Relaxed structures from a DFT study of ring-C6 adsorbed on Al-terminated γ-TiAl(110)

They can include metastable forms and reference structures, such as a clean host or a free molecule. Learned potentials proposed many of the starting structures, and made any amorphous part.

A slab (Al48C6Ti36), relaxed in rev-vdW-DF2 with the first 48 atoms held:
90
Lattice="12.1905 0 0 -4.0635 11.2331 0 0 0 22.5" pbc="T T F"
Al 0 1.404 6
Al 4.064 1.404 6
Al 8.127 1.404 6
Al 0 4.212 6
Al 4.064 4.212 6
Al 8.127 4.212 6
Al 0 7.021 6
Al 4.064 7.021 6
Al 8.127 7.021 6
Al 0 9.829 6
Al 4.064 9.829 6
Al 8.127 9.829 6
Ti 2.032 0 7.404
Ti 6.095 0 7.404
Ti 10.159 0 7.404
Ti 2.032 2.808 7.404
Ti 6.095 2.808 7.404
Ti 10.159 2.808 7.404
Ti -2.032 5.617 7.404
Ti 2.032 5.617 7.404
Ti 6.095 5.617 7.404
Ti -2.032 8.425 7.404
Ti 2.032 8.425 7.404
Ti 6.095 8.425 7.404
Al 0 1.404 8.808
Al 4.064 1.404 8.808
Al 8.127 1.404 8.808
Al 0 4.212 8.808
Al 4.064 4.212 8.808
Al 8.127 4.212 8.808
Al 0 7.021 8.808
Al 4.064 7.021 8.808
Al 8.127 7.021 8.808
Al 0 9.829 8.808
Al 4.064 9.829 8.808
Al 8.127 9.829 8.808
Ti 2.032 0 10.212
Ti 6.095 0 10.212
Ti 10.159 0 10.212
Ti 2.032 2.808 10.212
Ti 6.095 2.808 10.212
Ti 10.159 2.808 10.212
Ti -2.032 5.617 10.212
Ti 2.032 5.617 10.212
Ti 6.095 5.617 10.212
Ti -2.032 8.425 10.212
Ti 2.032 8.425 10.212
Ti 6.095 8.425 10.212
Al 8.114 1.345 11.644
Al 0.01 1.464 11.583
Al 8.117 4.153 11.583
Al 0.013 4.271 11.644
Al 8.123 6.998 11.559
Al 8.131 9.851 11.559
Al 4.069 1.398 11.671
Al 4.058 4.219 11.671
Al -0.016 7.028 11.681
Al 4.081 7.001 11.684
Al -0.018 9.849 11.684
Al 4.079 9.822 11.681
Ti 10.159 2.809 12.943
Ti -2.156 8.442 12.919
Ti 6.219 8.408 12.919
Ti 10.274 0.032 12.97
Ti 1.913 0.091 12.995
Ti 6.214 5.526 12.995
Ti 10.043 5.586 12.97
Ti 6.171 2.693 13.082
Ti 1.956 2.924 13.082
Ti 2.031 8.425 13.182
Ti 2.021 5.717 13.36
Ti 2.043 11.133 13.36
Al -0.033 1.452 14.333
Al 3.944 1.486 14.345
Al 4.184 4.13 14.345
Al 8.16 4.165 14.333
Al 8.133 7.014 14.334
Al 8.121 9.836 14.334
Al 8.287 1.445 14.358
Al -0.16 4.173 14.358
Al -0.584 6.842 14.531
Al 4.627 6.804 14.52
Al -0.562 10.044 14.518
Al 4.648 10.011 14.533
C 1.335 7.18 14.922
C 2.726 7.177 14.93
C 1.339 9.671 14.932
C 2.73 9.669 14.922
C 3.457 8.421 15.05
C 0.608 8.428 15.052

A slab (Al48C6Ti36), relaxed in rev-vdW-DF2 with the first 48 atoms held:
90
Lattice="12.1905 0 0 -4.0635 11.2331 0 0 0 22.5" pbc="T T F"
Al 0 1.404 6
Al 4.064 1.404 6
Al 8.127 1.404 6
Al 0 4.212 6
Al 4.064 4.212 6
Al 8.127 4.212 6
Al 0 7.021 6
Al 4.064 7.021 6
Al 8.127 7.021 6
Al 0 9.829 6
Al 4.064 9.829 6
Al 8.127 9.829 6
Ti 2.032 0 7.404
Ti 6.095 0 7.404
Ti 10.159 0 7.404
Ti 2.032 2.808 7.404
Ti 6.095 2.808 7.404
Ti 10.159 2.808 7.404
Ti -2.032 5.617 7.404
Ti 2.032 5.617 7.404
Ti 6.095 5.617 7.404
Ti -2.032 8.425 7.404
Ti 2.032 8.425 7.404
Ti 6.095 8.425 7.404
Al 0 1.404 8.808
Al 4.064 1.404 8.808
Al 8.127 1.404 8.808
Al 0 4.212 8.808
Al 4.064 4.212 8.808
Al 8.127 4.212 8.808
Al 0 7.021 8.808
Al 4.064 7.021 8.808
Al 8.127 7.021 8.808
Al 0 9.829 8.808
Al 4.064 9.829 8.808
Al 8.127 9.829 8.808
Ti 2.032 0 10.212
Ti 6.095 0 10.212
Ti 10.159 0 10.212
Ti 2.032 2.808 10.212
Ti 6.095 2.808 10.212
Ti 10.159 2.808 10.212
Ti -2.032 5.617 10.212
Ti 2.032 5.617 10.212
Ti 6.095 5.617 10.212
Ti -2.032 8.425 10.212
Ti 2.032 8.425 10.212
Ti 6.095 8.425 10.212
Al 4.033 1.328 11.585
Al 0.001 1.37 11.588
Al 8.159 1.416 11.645
Al 0.009 4.247 11.585
Al 8.146 4.193 11.65
Al 4.029 4.295 11.594
Al 0.009 7.066 11.606
Al 8.108 9.778 11.607
Al 4.062 7.015 11.664
Al 8.101 6.968 11.65
Al 0.013 9.868 11.651
Al 4.058 9.852 11.656
Ti 1.898 2.815 12.975
Ti 10.317 2.807 13.03
Ti -1.953 5.633 13.005
Ti 1.971 5.688 13.016
Ti -2.048 8.41 12.981
Ti 2.001 8.551 13.04
Ti -2.108 11.202 13.016
Ti 6.159 11.18 13.011
Ti 6.078 8.323 13.058
Ti 6.1 0.254 13.358
Ti 6.048 5.354 13.381
Ti 4.702 2.795 13.676
Al 8.187 6.976 14.34
Al -0.017 7.113 14.329
Al 8.098 9.741 14.324
Al 0.002 1.361 14.388
Al 8.493 1.39 14.423
Al 8.483 4.214 14.42
Al 0.018 4.263 14.387
Al 3.971 7.037 14.382
Al 4.129 9.824 14.355
Al -0.059 9.891 14.366
C 6.57 2.05 14.569
C 6.571 3.539 14.571
Al 2.864 1.095 15.124
C 5.46 1.345 15.136
C 5.462 4.238 15.144
Al 2.92 4.547 15.104
C 4.411 2.057 15.797
C 4.412 3.522 15.801
